MgAg4P2 (P42/mnm)

This crystal was modelled from MgCu4P2 (P42/mnm; itself a constructed crystal) by replacing Cu by Ag.

Method
Structure relaxed by r2SCAN in the program VASP. Relaxed separately: PBEsol (VASP) and the machine-learned potential MACE-MPA-0.

Computing times, on virtual CPUs of a shared Intel Xeon server
Method | k-points | One run
r2SCAN (VASP) | 4×4×7 | not given
r2SCAN (GPAW) | 4×4×7 | 3.2 min on 8 CPUs
PBEsol (VASP) | 4×4×7 | not given
HSE06 (VASP) | 4×4×8 | not given
MACE-MPA-0 | n/a | under 1 s on 1 CPU
One run is the wall time to compute the 14-atom cell from scratch, at fixed geometry with those k-points, plus any analysis of its bands, orbitals and charges, which differs between methods. HSE06 (VASP) takes its exact exchange from every second k-point along each axis.

A machine-learned potential finds that this structure, once disturbed, distorts and gains at least 22 meV per atom. In a related crystal, the density of states within 0.4 eV of E_F still moved on a denser k-mesh. The formation energy's elemental references include orthorhombic P. The density of states is a broadened average over interpolated bands, and can be 20% or more from the value at the Fermi level itself.

Structure
data_MgAg4P2
_symmetry_space_group_name_H-M 'P42/mnm'
_symmetry_Int_Tables_number 136
_cell_length_a 7.762
_cell_length_b 7.762
_cell_length_c 4.312
_cell_angle_alpha 90
_cell_angle_beta 90
_cell_angle_gamma 90
loop_
_atom_site_label
_atom_site_fract_x
_atom_site_fract_y
_atom_site_fract_z
Mg1 0 0 0
P1 0.2286 0.2286 0
Ag1 0.1895 0.5482 0

Properties
Formation energy (eV/atom): r2SCAN gives −0.040, PBEsol gives −0.047, MACE-MPA-0 gives −0.016
Volume per atom (Å³): r2SCAN gives 18.56, PBEsol gives 17.79, MACE-MPA-0 gives 19.05
Bulk modulus (GPa): MACE-MPA-0 gives 66
Density of states within 0.4 eV of E_F (states/eV per atom): r2SCAN gives 0.10, PBEsol gives 0.14

It has no band gap in r2SCAN, and the states at the Fermi level are mainly Ag d and P p. It has none in HSE06 either.

Stability
At 0 K, MACE-MPA-0 finds it unstable, with imaginary vibration at the zone centre (down to 78i cm⁻¹).